Relaxed point defects in Ba4Ti3O10 (Fmm2)

Each is one defect in a periodic cell, named by the atoms that it adds and removes. Nearby atoms may have rearranged, and its site needn't be the most stable one. Unless it was free, the lattice is the bulk crystal's, which may come from another functional.

One interstitial F atom (Ba20FO50Ti15, charge -1), loosely relaxed in r2SCAN:
86
Lattice="8.5529 0 2.8616 -2.851 0 8.5847 -2.851 -14.5815 0" pbc="T T T"
O -1.464 -10.679 1.539
O 1.459 -10.626 1.518
O 1.395 -3.995 1.529
O 1.401 -0.02 1.537
O 4.311 -0.023 1.531
Ti -2.849 -10.619 2.807
Ti 2.836 -10.615 2.823
Ti -0.007 -4.015 2.814
Ti 5.697 -4.006 2.809
Ti 0 -0.024 2.799
Ti 5.705 -0.022 2.792
Ba 0 -12.634 2.872
O 2.866 -12.635 2.936
Ba 5.704 -12.633 2.87
Ba -0.001 -8.731 2.876
Ba 5.682 -8.727 2.882
O -0.003 -5.956 2.937
O 5.694 -5.95 2.933
Ba 2.857 -5.893 2.896
Ba 2.849 -1.984 2.873
O -2.861 -12.629 2.962
O 2.84 -8.668 2.954
O -0.003 -1.995 2.954
O 5.719 -1.989 2.961
O 1.441 -10.687 4.354
O -1.393 -10.618 4.384
O 4.305 -10.623 4.385
O -1.449 -3.997 4.381
O 1.464 -3.989 4.369
O 4.259 -4.001 4.382
O 7.144 -3.988 4.401
O -1.45 -0.019 4.4
O 1.449 -0.017 4.393
O 4.251 -0.019 4.392
O 7.163 -0.017 4.395
O -3.002 -5.897 5.646
Ba -2.849 -12.623 5.739
Ba 2.854 -12.637 5.739
Ti 0.019 -10.574 5.663
Ba -2.88 -8.707 5.719
O 0.171 -8.721 5.654
Ba 2.887 -8.729 5.75
Ba 0.019 -5.903 5.721
Ba 5.696 -5.898 5.733
Ti 2.855 -3.994 5.68
Ba -0.007 -1.999 5.739
Ba 5.699 -1.984 5.734
Ti 2.844 -0.001 5.655
O 0 -12.64 5.814
O 5.721 -8.669 5.791
O 2.861 -5.949 5.805
O 2.837 -1.996 5.795
O -4.252 -10.624 7.24
O -1.442 -10.555 7.241
O 1.447 -10.622 7.243
O 4.245 -10.635 7.241
F -1.422 -7.313 7.19
O -1.403 -4.061 7.242
O 1.406 -4 7.241
O 4.277 -3.928 7.214
O -1.396 -0.014 7.256
O 1.402 -0.023 7.255
O 4.306 -0.02 7.256
Ti -2.86 -10.579 8.539
Ti 2.848 -10.616 8.536
Ti -0.005 -4.035 8.537
Ti 5.678 -4.042 8.515
Ti -0.004 -0.015 8.517
Ti 5.697 -0.036 8.522
Ba -0.003 -12.62 8.594
Ba 0.026 -8.71 8.641
Ba -2.873 -5.911 8.628
Ba 2.843 -5.891 8.603
Ba -2.843 -2.001 8.593
Ba 2.845 -1.984 8.594
O -2.84 -12.631 8.667
O 2.847 -12.609 8.672
O 2.85 -8.66 8.664
O -0.007 -1.997 8.667
O 5.704 -1.977 8.676
O -2.997 -8.733 8.791
O 0.124 -5.882 8.812
O 1.416 -10.631 10.122
O 4.26 -3.998 10.108
O 1.473 -3.942 10.129
O 4.256 -0.023 10.115

One interstitial F atom (Ba20FO50Ti15, charge +1), loosely relaxed in r2SCAN:
86
Lattice="8.5529 0 2.8616 -2.851 0 8.5847 -2.851 -14.5815 0" pbc="T T T"
O -1.455 -14.55 1.513
O 1.391 -14.579 1.546
O -1.487 -10.454 1.543
O 1.394 -10.531 1.531
O 1.369 -3.999 1.537
Ti 2.783 -14.57 2.784
Ti -2.891 -10.527 2.799
Ti 2.792 -10.532 2.826
Ti -0.035 -4.015 2.815
Ti 5.651 -4.008 2.82
Ti -2.947 -14.576 2.866
O 2.812 -12.564 2.941
Ba 5.621 -12.567 2.894
O -2.864 -12.548 2.928
Ba -0.039 -12.547 2.918
Ba -0.039 -8.649 2.931
Ba 5.624 -8.641 2.899
Ba 2.811 -5.88 2.897
O 5.667 -5.924 2.945
Ba 2.816 -2.003 2.913
O 5.675 -1.966 2.939
O -0.017 -1.949 2.944
O 2.796 -8.608 2.968
O -0.038 -5.927 2.961
O -1.376 -14.548 4.342
O -4.27 -14.556 4.388
O 1.442 -14.56 4.353
O 4.304 -14.554 4.406
O -1.425 -10.558 4.416
O 1.365 -10.563 4.412
O 4.26 -10.546 4.395
O -1.472 -3.98 4.385
O 1.421 -3.984 4.394
O 4.23 -3.995 4.382
O 7.12 -3.981 4.397
Ti 0.029 -14.559 5.582
Ba 2.832 -12.575 5.747
Ba -2.935 -12.525 5.675
Ti -0.036 -10.558 5.702
Ba -2.875 -8.646 5.728
Ba 5.664 -5.875 5.748
Ti 2.823 -3.99 5.679
Ba -0.043 -1.988 5.722
Ba 5.676 -1.962 5.74
O -0.01 -12.605 5.814
Ba 2.819 -8.661 5.76
O -0.038 -8.631 5.835
O 5.647 -8.593 5.843
O -2.871 -5.922 5.806
Ba -0.027 -5.873 5.75
O 2.818 -5.922 5.811
O 2.873 -1.981 5.766
O 1.566 -0.333 7.09
O 1.495 -14.551 7.256
O -1.503 -10.567 7.304
O 1.426 -10.556 7.272
O -4.277 -10.509 7.274
O 4.215 -10.535 7.26
O -1.42 -3.986 7.253
O 1.377 -3.972 7.26
O 4.282 -3.982 7.251
O -1.454 -0.019 7.299
O -1.846 -13.71 7.632
Ti -0.029 -4.034 8.537
Ti 5.682 -4.002 8.533
Ti 2.815 -14.569 8.551
Ti 2.834 -10.518 8.552
Ti -2.894 -10.373 8.556
Ba -0.012 -8.651 8.627
Ba -2.892 -5.853 8.611
Ba 2.839 -5.873 8.611
Ba -2.94 -1.992 8.61
Ba 2.865 -1.996 8.626
O 2.855 -12.566 8.696
Ba 0.081 -12.524 8.675
O 2.817 -8.598 8.678
O -2.879 -8.529 8.667
O -0.022 -5.93 8.667
O -0.067 -1.998 8.713
O 5.688 -1.968 8.669
Ti -0.211 -0.154 8.699
F -3.126 -12.391 8.89
O 1.374 -14.563 10.104
O 1.365 -10.532 10.137
O 1.417 -3.987 10.11
O 4.223 -3.986 10.117

One interstitial F atom (Ba20FO50Ti15, charge +3), loosely relaxed in r2SCAN:
86
Lattice="8.5529 0 2.8616 -2.851 0 8.5847 -2.851 -14.5815 0" pbc="T T T"
F -0.908 -11.527 0.936
O 1.464 -10.555 1.449
O -1.44 -14.565 1.51
O 1.376 -4.02 1.533
O 4.253 -0.075 1.585
O -1.906 -9.495 1.98
Ba 5.608 -8.611 2.731
Ba 5.584 -12.659 2.822
Ti 2.812 -10.595 2.816
Ti -0.024 -4.059 2.821
Ti 5.654 -4.023 2.796
Ti 5.654 -0.06 2.771
O -2.818 -12.569 2.874
O 2.84 -12.592 2.906
Ti -3.028 -10.77 2.915
O 2.893 -8.665 2.908
Ba 2.834 -5.881 2.896
O 5.661 -5.924 2.945
O -0.003 -1.971 2.936
Ba 2.819 -2.047 2.934
Ti -0.113 -0.115 2.876
Ba 0.051 -12.654 2.957
Ba 0.186 -8.579 2.983
O -0.025 -5.936 2.962
O 5.684 -1.994 2.956
O 1.434 -10.598 4.327
O -1.411 -14.57 4.389
O -1.395 -10.593 4.362
O 4.296 -10.615 4.365
O -1.471 -3.985 4.389
O 1.417 -3.995 4.405
O 4.205 -3.976 4.401
O 7.13 -4.005 4.402
O -1.425 -0.016 4.352
O 4.252 -0.021 4.396
O 7.157 -0.014 4.406
Ti -0.012 -10.593 5.635
O 5.852 -8.54 5.634
Ti 2.873 -0.009 5.615
Ba -2.899 -12.62 5.664
Ba 2.796 -12.639 5.733
Ba 2.825 -8.705 5.733
Ba -2.83 -8.648 5.659
Ba 5.684 -5.83 5.717
Ti 2.804 -4.065 5.702
Ba 5.651 -2.018 5.74
O 0.006 -12.581 5.799
O 0.037 -8.652 5.773
O 2.832 -5.953 5.795
O -2.882 -5.944 5.775
Ba -0.038 -5.901 5.751
Ba -0.035 -2.013 5.752
O 2.76 -1.901 5.876
O -1.378 -10.556 7.192
O 1.509 -10.59 7.227
O 4.305 -10.559 7.173
O -4.163 -10.534 7.195
O -1.43 -4.027 7.247
O 1.378 -4.033 7.248
O 4.265 -3.992 7.24
O -1.481 -0.084 7.289
O 4.305 0 7.257
O -1.532 -14.425 7.367
O -2.194 -13.257 8.028
Ti -2.718 -10.343 8.403
Ti -0.038 -4.099 8.538
Ti 5.671 -4.041 8.522
Ti 5.66 -0.069 8.547
Ba 0.154 -12.578 8.623
O 2.916 -12.584 8.649
Ti 2.811 -10.582 8.585
Ba 0.085 -8.658 8.564
O -2.787 -8.551 8.581
O 2.912 -8.643 8.594
Ba -2.895 -5.879 8.599
Ba 2.848 -5.889 8.596
Ba -2.95 -2.062 8.598
Ba 2.819 -2.004 8.605
O 5.682 -1.98 8.647
O -0.023 -5.979 8.678
O -0.026 -2.067 8.669
Ti -0.255 -0.246 8.696
O 1.459 -10.582 10.049
O 1.415 -4.008 10.107
O 4.216 -3.999 10.098
O 4.225 -0.034 10.082

One interstitial F atom (Ba20FO50Ti15, charge +2, atomic moments summing to 0.9 μB), loosely relaxed in r2SCAN:
86
Lattice="8.5529 0 2.8616 -2.851 0 8.5847 -2.851 -14.5815 0" pbc="T T T"
O -1.401 -14.479 1.487
O 1.419 -14.532 1.466
O -1.437 -10.533 1.498
O 1.454 -10.53 1.505
O 1.408 -4.089 1.51
Ti 2.839 -14.519 2.747
Ti -2.938 -14.511 2.848
Ti -2.842 -10.504 2.787
Ti 2.839 -10.496 2.799
Ti 0.017 -4 2.756
Ti 5.695 -3.978 2.778
O -2.831 -12.574 2.92
O 2.845 -12.582 2.909
Ba 0.004 -12.496 2.922
Ba 5.638 -12.506 2.857
Ba 0.008 -8.643 2.862
O 2.862 -8.601 2.932
Ba 5.688 -8.648 2.862
O -0.028 -5.917 2.943
Ba 2.868 -5.881 2.91
O 5.705 -5.897 2.922
O 0.052 -1.937 2.873
O 5.689 -1.942 2.901
Ba 2.855 -1.951 2.999
O -4.252 -14.54 4.341
O 1.439 -14.542 4.346
O -1.363 -14.525 4.387
O 4.329 -14.537 4.367
O 4.311 -10.551 4.37
O -1.377 -10.542 4.363
O 1.429 -10.54 4.356
O 1.47 -3.96 4.381
O -1.435 -3.943 4.359
O 4.259 -3.938 4.38
O 7.158 -3.949 4.354
Ti 0.08 -14.518 5.59
Ba 0.002 -1.965 5.583
Ba -2.832 -12.535 5.714
Ba 2.866 -12.537 5.718
Ti 0.017 -10.52 5.655
Ba 2.869 -8.659 5.736
Ba -2.821 -8.645 5.71
Ba 0.013 -5.891 5.665
Ba 5.715 -5.851 5.711
Ti 2.864 -4.002 5.679
Ba 5.721 -1.946 5.711
O 0.051 -12.542 5.772
O 0.032 -8.605 5.775
O 5.712 -8.6 5.783
O -2.83 -5.898 5.767
O 2.875 -5.901 5.788
O 2.842 -1.899 5.835
O 1.49 -14.531 7.241
F -1.331 -14.341 7.176
O 1.491 -10.559 7.225
O 4.288 -10.556 7.232
O -4.235 -10.532 7.228
O -1.438 -10.531 7.223
O -1.355 -4.018 7.229
O 4.325 -3.944 7.23
O -4.197 -14.499 7.273
O 1.416 -4.025 7.257
O 0.403 -1.523 8.131
Ti 2.854 -14.523 8.518
Ti 2.888 -10.512 8.516
Ti -2.846 -10.437 8.511
Ti 0.028 -4.26 8.497
Ti 5.741 -3.987 8.511
Ba 0.051 -12.511 8.585
Ba 0.035 -8.703 8.583
O -2.849 -8.566 8.64
O 2.885 -8.608 8.642
Ba -2.89 -5.87 8.58
Ba 2.928 -5.885 8.597
Ba 2.974 -1.956 8.589
Ba -2.918 -1.942 8.582
Ti -3.006 -14.27 8.742
O 2.895 -12.578 8.662
O -2.818 -12.478 8.655
O 0.014 -6.078 8.656
O 5.753 -1.925 8.667
O -0.253 -2.303 9.016
O 1.407 -14.538 10.081
O 1.414 -10.551 10.096
O 1.447 -4.008 10.066
O 4.263 -3.946 10.088

One interstitial Na atom (Ba40NaO100Ti30, charge +1), relaxed in r2SCAN:
171
Lattice="-11.4039 0 -5.7231 5.702 0 -11.4463 0 -14.5815 -2.8616" pbc="T T T"
O -4.304 -14.573 -18.492
O -4.287 -10.554 -18.515
Ti -5.701 -14.57 -17.231
Ba -2.853 -12.597 -17.155
Ti -5.694 -10.568 -17.223
Ba -5.709 -1.958 -17.158
O -5.691 -12.59 -17.084
Ba -2.837 -8.693 -17.147
O -5.704 -8.638 -17.079
Ba -5.721 -5.877 -17.123
O -7.152 -10.599 -15.656
O -4.25 -10.582 -15.639
O -1.449 -10.593 -15.632
O 1.447 -10.606 -15.626
O -4.295 -3.96 -15.644
O -1.407 -3.982 -15.637
Ti -2.85 -14.572 -14.365
Ti -5.7 -3.965 -14.382
Ti 0.007 -4.003 -14.357
Ba -5.7 -12.601 -14.286
Ba -0.003 -12.618 -14.278
Ti -2.854 -10.568 -14.347
Ti 2.853 -10.588 -14.347
Ba -5.712 -8.695 -14.282
Ba 0.002 -8.695 -14.277
Ba -2.835 -5.88 -14.298
Ba -2.847 -1.956 -14.284
O -2.86 -12.593 -14.206
O 2.855 -12.602 -14.212
O 2.862 -8.651 -14.228
O -2.85 -8.637 -14.22
O -5.684 -5.919 -14.246
O -0.006 -5.937 -14.228
O -5.705 -1.98 -14.218
O -0.001 -1.981 -14.22
O -7.105 -10.587 -12.78
O -4.319 -10.553 -12.762
O -1.408 -10.592 -12.779
O 1.402 -10.595 -12.786
O 4.312 -10.589 -12.787
O -7.148 -3.998 -12.777
O -4.21 -3.954 -12.8
O -1.425 -3.979 -12.781
O 1.447 -3.992 -12.785
O 4.237 -3.979 -12.79
O -7.154 -0.003 -12.769
O -4.246 0 -12.763
O -1.459 0.001 -12.763
O 1.454 -0.003 -12.766
Ba -8.698 -8.809 -11.566
Ba -5.555 -5.778 -11.564
Ti -5.725 -10.562 -11.473
Ti 0.001 -10.589 -11.503
Ti -8.534 -4.03 -11.471
Ti -2.799 -3.972 -11.498
Ti 2.841 -3.998 -11.497
Ti 2.849 -0.004 -11.507
Ba -8.554 -12.619 -11.434
O -5.709 -12.588 -11.356
Ba -2.862 -12.608 -11.433
O -0.002 -12.608 -11.362
Ba 2.854 -12.62 -11.441
Ba -2.858 -8.702 -11.405
O -0.007 -8.653 -11.36
Ba 2.851 -8.695 -11.429
O -2.832 -5.926 -11.376
Ba 0.007 -5.895 -11.421
O 2.854 -5.935 -11.357
O -8.548 -2.003 -11.353
Ba -5.697 -1.967 -11.425
Ba 0.01 -1.968 -11.425
O 2.846 -1.986 -11.353
O -5.761 -8.594 -11.295
O -8.496 -5.995 -11.296
O -2.839 -1.985 -11.345
O -9.94 -10.586 -9.922
O -7.139 -10.581 -9.92
O -4.237 -10.602 -9.904
O -1.439 -10.611 -9.921
O 1.45 -10.611 -9.943
Na -7.126 -7.291 -9.945
O -7.12 -4.007 -9.918
O -4.315 -4.003 -9.919
O -1.397 -3.995 -9.922
O 1.401 -3.999 -9.914
O 4.304 -3.979 -9.926
O -7.101 -0.003 -9.907
O -4.312 -0.003 -9.904
O -1.399 -0.009 -9.903
O 1.394 -0.009 -9.905
O 4.309 0.001 -9.904
Ti 2.844 -10.613 -8.675
Ti -8.553 -14.568 -8.644
Ba -5.701 -12.619 -8.566
Ba 0.007 -12.633 -8.58
Ti -8.535 -10.559 -8.646
Ti -2.813 -10.625 -8.63
Ba -0.017 -8.707 -8.578
O -8.49 -8.581 -8.556
O -5.767 -6.003 -8.553
Ba -2.857 -5.894 -8.571
Ba 2.861 -5.887 -8.557
Ti -5.722 -4.025 -8.646
Ti 0.001 -4.015 -8.629
Ba -8.558 -1.969 -8.566
Ba -2.86 -1.987 -8.569
Ba 2.848 -1.983 -8.562
Ti -5.706 -0.002 -8.645
Ti -0.005 -0.009 -8.646
O -8.546 -12.577 -8.501
O -2.843 -12.613 -8.5
O 2.855 -12.605 -8.504
O -2.827 -8.669 -8.48
O 2.832 -8.663 -8.527
O -0.002 -5.949 -8.5
O -5.713 -2.002 -8.504
O 0.005 -2.001 -8.485
Ba -5.546 -8.826 -8.398
Ba -8.712 -5.762 -8.397
O -1.414 -10.628 -7.064
O 1.362 -10.635 -7.086
O -4.269 -4.03 -7.071
O -1.459 -4.007 -7.061
O -4.251 -0.007 -7.05
O -1.458 -0.015 -7.051
O -7.099 -14.572 -7.045
O -7.09 -10.591 -7.042
O -4.285 -10.633 -7.015
O -9.977 -3.954 -7.017
O -7.168 -3.99 -7.048
O 1.466 -4.037 -7.036
O -9.946 0.001 -7.044
O -7.158 0.001 -7.047
O 1.459 -0.013 -7.044
Ti -0.043 -10.62 -5.777
Ti -2.865 -4.02 -5.781
Ti -2.851 -0.019 -5.793
Ti 2.855 -0.016 -5.788
Ba -2.862 -12.628 -5.701
Ti -5.7 -10.617 -5.717
Ba -2.838 -8.708 -5.677
O -0.017 -8.668 -5.659
Ba -5.722 -5.89 -5.707
Ba -0.002 -5.892 -5.688
Ti -8.558 -3.962 -5.725
Ba -5.705 -1.981 -5.719
Ba 0.003 -1.992 -5.713
O -5.71 -12.605 -5.612
O -0.008 -12.608 -5.626
O -5.684 -8.658 -5.618
O -2.855 -5.95 -5.637
O -8.571 -5.922 -5.621
O -8.546 -1.969 -5.62
O -2.864 -1.997 -5.645
O -1.45 -10.604 -4.205
O -4.31 -3.996 -4.206
O -1.422 -3.989 -4.2
O 1.377 -3.993 -4.183
O -4.313 0 -4.188
O -1.398 -0.01 -4.189
O 1.393 -0.007 -4.183
Ti -0.054 -3.976 -2.906
Ba -2.868 -1.971 -2.852
Ti -5.706 -0.01 -2.924
Ti -0.009 -0.007 -2.928
Ba 0.008 -12.602 -2.845
Ba 0.006 -8.698 -2.85
Ba -2.861 -5.895 -2.837
O -0.03 -5.927 -2.756
O -0.015 -1.984 -2.773
O -1.458 -0.004 -1.323

One interstitial Mg atom (Ba20MgO50Ti15, charge +2), loosely relaxed in r2SCAN:
86
Lattice="8.5529 0 2.8616 -2.851 0 8.5847 -2.851 -14.5815 0" pbc="T T T"
O -1.433 -14.491 1.515
Mg -1.442 -12.565 1.495
O -1.435 -10.635 1.503
O 1.449 -10.554 1.536
O 1.402 -3.988 1.504
O 1.45 -14.57 1.556
Ti -2.928 -10.498 2.844
Ti 2.831 -10.491 2.803
Ti -0.004 -4.046 2.786
Ti 5.694 -4.038 2.783
Ti -0.075 -0.069 2.819
Ti 5.684 -0.089 2.787
O -2.779 -12.568 2.88
O 2.88 -12.558 2.933
Ba -0.02 -8.685 2.878
Ba 5.705 -8.675 2.86
O 2.86 -8.596 2.919
O 0.002 -5.938 2.916
Ba 2.849 -5.875 2.862
O 5.7 -5.937 2.917
O 0.018 -1.951 2.911
Ba 2.835 -1.972 2.862
O 5.707 -1.979 2.927
Ba 0.365 -12.601 3.252
O -4.27 -14.571 4.332
O -1.355 -14.565 4.407
O 4.328 -14.579 4.36
O -1.372 -10.565 4.393
O 1.442 -10.522 4.395
O 4.321 -10.542 4.358
O -1.443 -3.99 4.36
O 1.447 -3.984 4.362
O 4.248 -3.987 4.364
O 7.156 -3.992 4.365
O 4.304 -0.027 4.422
Ti 2.839 -4.022 5.647
Ba -2.845 -12.595 5.713
Ti -0.016 -10.523 5.711
Ba -2.849 -8.66 5.729
Ba 2.829 -8.638 5.718
Ba -0.005 -5.878 5.723
Ba 5.697 -5.878 5.719
Ba -0.003 -1.995 5.717
Ba 5.689 -2.013 5.71
Ti 2.839 -0.055 5.7
O 0.04 -12.567 5.838
Ba 2.893 -12.591 5.754
O -0.009 -8.608 5.815
O 5.735 -8.615 5.768
O -2.849 -5.933 5.779
O 2.844 -5.926 5.784
O 2.844 -1.977 5.81
O -4.256 -14.556 7.227
O -4.255 -10.575 7.216
O -1.445 -10.572 7.245
O 4.286 -10.556 7.184
O 1.454 -10.529 7.225
O -1.401 -3.986 7.228
O 1.392 -3.986 7.232
O 4.306 -3.992 7.228
O 4.307 -0.022 7.237
O -1.447 -14.56 7.254
Ti -2.868 -10.52 8.502
Ti 2.823 -10.518 8.493
Ti -0.011 -4.035 8.514
Ti 5.698 -4.029 8.507
Ti -0.024 -0.053 8.49
Ti 5.682 -0.052 8.472
Ba -0.058 -12.595 8.569
O 2.839 -12.573 8.57
Ba -0.013 -8.652 8.598
O 2.88 -8.616 8.617
Ba -2.858 -5.881 8.581
O -0.008 -5.93 8.645
Ba 2.847 -5.878 8.578
Ba -2.849 -1.989 8.571
Ba 2.84 -2.004 8.584
O 5.722 -1.963 8.629
O -2.916 -12.568 8.729
O -2.873 -8.628 8.653
O -0.017 -1.946 8.656
O 1.397 -10.52 10.043
O 1.449 -3.986 10.088
O 4.254 -3.988 10.087
O 4.231 -0.035 10.053
Ba 2.538 -12.598 11.083

One interstitial Mg atom (Ba20MgO50Ti15), loosely relaxed in r2SCAN:
86
Lattice="8.5529 0 2.8616 -2.851 0 8.5847 -2.851 -14.5815 0" pbc="T T T"
O 1.471 -10.603 1.418
O -1.446 -14.58 1.481
O -1.408 -10.575 1.463
O 1.404 -3.986 1.499
O 4.29 -0.066 1.548
Ti -2.87 -14.575 2.813
Ti -0.004 -3.997 2.824
O -2.842 -12.595 2.92
Ba 0.01 -12.6 2.869
O 2.844 -12.616 2.914
Ba 5.665 -12.6 2.873
Ti -2.848 -10.569 2.903
Ba 0.015 -8.691 2.9
Ba 5.688 -8.692 2.902
O 2.848 -8.608 2.879
O 0.019 -5.954 2.933
O 5.706 -5.961 2.932
Ba 2.849 -5.843 2.931
Ti 5.675 -4.009 2.851
O 0.008 -1.987 2.928
Ba 2.838 -1.993 2.875
Ti 5.678 -0.038 2.882
Ti 2.864 -10.569 2.969
O 5.706 -2.01 2.972
O 1.426 -10.569 4.348
O 4.273 -10.587 4.32
O -1.413 -10.591 4.364
O -1.436 -4.009 4.361
O 1.456 -3.991 4.372
O 4.265 -4.018 4.369
O 7.152 -4.001 4.376
O -1.405 -0.003 4.38
O 1.466 -0.009 4.352
O 4.271 -0.015 4.371
O 7.14 -0.004 4.398
Ti 2.829 -0.036 5.634
Ti -0.01 -10.575 5.718
Ba 0.01 -5.844 5.712
Ti 2.85 -4.01 5.71
Ba 0.017 -1.988 5.723
Ba -2.83 -12.598 5.761
O 0.013 -12.626 5.802
Ba 2.837 -12.605 5.774
Ba -2.828 -8.693 5.775
Ba 2.852 -8.692 5.786
O 0.013 -8.606 5.819
O 5.711 -8.634 5.779
O -2.829 -5.956 5.807
O 2.853 -5.957 5.809
Ba 5.709 -5.889 5.756
O 2.869 -2.003 5.772
Ba 5.702 -2.004 5.752
O -4.274 -10.581 7.2
O 4.253 -10.576 7.212
O -1.397 -3.98 7.226
O 1.415 -3.979 7.225
O 4.308 -3.995 7.234
O 1.387 -0.076 7.207
O 4.35 -0.083 7.234
O -1.415 -0.022 7.232
O -1.365 -10.58 7.26
O 1.369 -10.61 7.277
Ti 5.761 -0.034 8.539
Ba 0.007 -13.143 8.599
O -2.831 -12.63 8.631
O 2.847 -12.629 8.65
Mg -0.007 -10.667 8.646
Ti -2.904 -10.55 8.643
Ti 2.904 -10.566 8.616
O -2.81 -8.603 8.634
O 2.818 -8.605 8.638
Ba 0.016 -8.155 8.61
Ba -2.891 -5.841 8.616
Ba 2.898 -5.841 8.62
Ti 5.72 -4.007 8.562
Ti -0.019 -3.917 8.55
Ba -2.883 -1.99 8.604
Ba 2.862 -2.049 8.609
Ti -0.083 0.001 8.554
O 0.018 -5.856 8.684
O -0.014 -1.994 8.662
O 5.742 -2.01 8.658
O 1.363 -10.583 10.012
O 1.455 -3.97 10.105
O 4.26 -3.998 10.091
O 4.262 -0.063 10.135

One interstitial Mg atom (Ba20MgO50Ti15, charge +1, atomic moments summing to 0.9 μB), loosely relaxed in r2SCAN:
86
Lattice="8.5529 0 2.8616 -2.851 0 8.5847 -2.851 -14.5815 0" pbc="T T T"
O 1.462 -10.595 1.42
O -1.402 -10.583 1.455
O 1.4 -3.981 1.519
O 1.401 -0.003 1.496
O 4.299 -0.06 1.555
Ti -2.855 -14.578 2.788
Ti 0 -4.001 2.798
Ti 5.681 -4.009 2.823
O -2.842 -12.597 2.923
Ba 0.014 -12.598 2.865
O 2.839 -12.614 2.92
Ba 5.667 -12.599 2.872
Ti -2.849 -10.571 2.901
Ba 0.008 -8.699 2.902
Ba 5.674 -8.697 2.902
O 2.839 -8.618 2.881
O 0.013 -5.944 2.937
O 5.699 -5.95 2.938
Ba 2.849 -5.849 2.929
O 0.004 -1.98 2.936
Ba 2.843 -1.984 2.867
Ti 5.688 -0.04 2.861
Ti 2.864 -10.57 2.971
O 5.702 -2.006 2.98
O 4.267 -10.584 4.318
O -1.411 -10.588 4.368
O 1.423 -10.579 4.354
O -1.436 -3.997 4.377
O 1.463 -3.991 4.383
O 4.264 -4.009 4.388
O 7.156 -4.002 4.387
O -1.405 -0.004 4.393
O 1.47 -0.006 4.358
O 4.269 -0.016 4.383
O 7.146 0.001 4.406
Ti 2.845 -0.031 5.61
Ti -0.012 -10.568 5.716
Ba 5.71 -5.898 5.747
Ba 0.011 -5.845 5.697
Ti 2.856 -4.005 5.679
Ba 0.024 -1.978 5.716
Ba 5.709 -1.993 5.745
Ba -2.824 -12.596 5.755
O 0.011 -12.637 5.811
Ba 2.843 -12.605 5.77
Ba -2.835 -8.701 5.765
Ba 2.849 -8.7 5.786
O 0.006 -8.619 5.822
O 5.705 -8.647 5.774
O -2.832 -5.945 5.811
O 2.848 -5.944 5.816
O 2.864 -2 5.783
O -4.273 -10.578 7.2
O 4.249 -10.586 7.216
O -1.393 -3.986 7.235
O 1.414 -3.974 7.244
O 4.316 -3.994 7.246
O 1.373 -0.082 7.23
O 4.357 -0.082 7.241
O -1.417 -0.022 7.237
O -1.372 -10.6 7.261
O 1.37 -10.606 7.277
Ti -2.924 -14.57 8.528
Ti 5.726 -4.004 8.533
Ti -0.013 -3.913 8.518
Ti 5.777 -0.032 8.518
Ba 0.013 -13.124 8.59
O -2.835 -12.65 8.634
Ti 2.903 -10.563 8.611
Ti -2.907 -10.535 8.639
O -2.818 -8.613 8.623
O 2.814 -8.616 8.638
Ba 0.012 -8.179 8.617
Ba -2.899 -5.843 8.608
Ba 2.903 -5.847 8.613
Ba -2.877 -1.982 8.598
Ba 2.867 -2.043 8.601
O 2.843 -12.635 8.655
Mg -0.008 -10.662 8.652
O 0.009 -5.853 8.694
O -0.021 -2.003 8.675
O 5.738 -2.008 8.67
O 1.367 -10.596 10.018
O 1.461 -3.974 10.115
O 4.255 -3.989 10.11
O 4.249 -0.058 10.152

One interstitial Ag atom (AgBa20O50Ti15, charge +1), loosely relaxed in r2SCAN:
86
Lattice="8.5529 0 2.8616 -2.851 0 8.5847 -2.851 -14.5815 0" pbc="T T T"
O -1.443 -10.593 1.51
O 1.385 -3.966 1.522
O 1.401 -0.011 1.543
O 4.301 -0.006 1.535
O 1.467 -10.615 1.552
Ti -2.853 -14.565 2.795
Ti -2.848 -10.614 2.772
Ti 5.639 -3.973 2.809
Ti 0.001 -3.919 2.824
Ti 5.689 -0.013 2.798
O -2.835 -12.618 2.94
Ba 0.002 -12.615 2.877
Ba 5.713 -12.638 2.873
Ti 2.848 -10.634 2.873
Ba 0.006 -8.715 2.878
Ba 5.724 -8.711 2.892
O 0 -5.92 2.943
Ba 2.848 -5.887 2.867
Ba 2.845 -1.958 2.868
O 5.674 -1.988 2.947
O 2.834 -12.622 2.979
O 2.869 -8.674 2.979
O 5.657 -5.926 2.971
O 0.003 -1.984 2.969
O -1.401 -10.607 4.382
O 1.395 -10.586 4.418
O 4.297 -10.635 4.388
O -1.432 -3.98 4.418
O 4.272 -3.968 4.389
O 1.502 -3.931 4.362
O 7.12 -3.928 4.441
O -1.453 -0.008 4.41
O 1.458 -0.013 4.407
O 4.243 -0.011 4.407
O 7.16 -0.016 4.405
Ba -3.041 -8.838 5.557
Ba 0.201 -5.77 5.562
Ti -0.002 -14.574 5.663
Ba -2.848 -12.641 5.738
Ba 2.835 -12.637 5.747
Ti -0.039 -10.586 5.699
Ti 2.91 -3.962 5.678
O -0.011 -12.604 5.818
Ba 2.83 -8.717 5.753
O 5.678 -8.677 5.77
O -0.02 -8.624 5.835
O -2.841 -5.982 5.832
O 2.879 -5.923 5.792
Ba 5.698 -5.883 5.777
Ba 0.009 -1.959 5.753
O 2.868 -1.993 5.837
Ba 5.704 -1.961 5.757
O 4.216 -10.675 7.215
O -4.227 -10.619 7.241
O -1.429 -10.592 7.246
Ag -1.428 -7.281 7.213
O -1.426 -4.011 7.246
O 1.441 -10.636 7.273
O 1.393 -3.997 7.255
O 4.318 -4.014 7.263
O -1.394 -0.01 7.265
O 1.396 -0.011 7.267
O 4.305 -0.009 7.274
Ti 2.841 -10.678 8.533
Ti -2.828 -10.597 8.512
Ti -0.029 -4.018 8.509
Ti -0.002 -0.018 8.526
Ti 5.697 -0.036 8.528
Ba -0.01 -12.643 8.611
Ba 2.851 -5.885 8.611
Ti 5.728 -4.02 8.571
Ba -2.865 -1.961 8.599
Ba 2.846 -1.987 8.601
O -2.84 -12.594 8.669
O 2.851 -12.622 8.69
O 2.853 -8.695 8.674
O -2.822 -8.62 8.652
O -0.03 -5.983 8.656
O -0.011 -1.999 8.661
O 5.702 -2.002 8.689
Ba 0.179 -8.846 8.817
Ba -3.061 -5.752 8.819
O 1.418 -4.008 10.104
O 4.223 -3.985 10.128
O 4.242 -0.011 10.131
O 1.435 -10.662 10.166
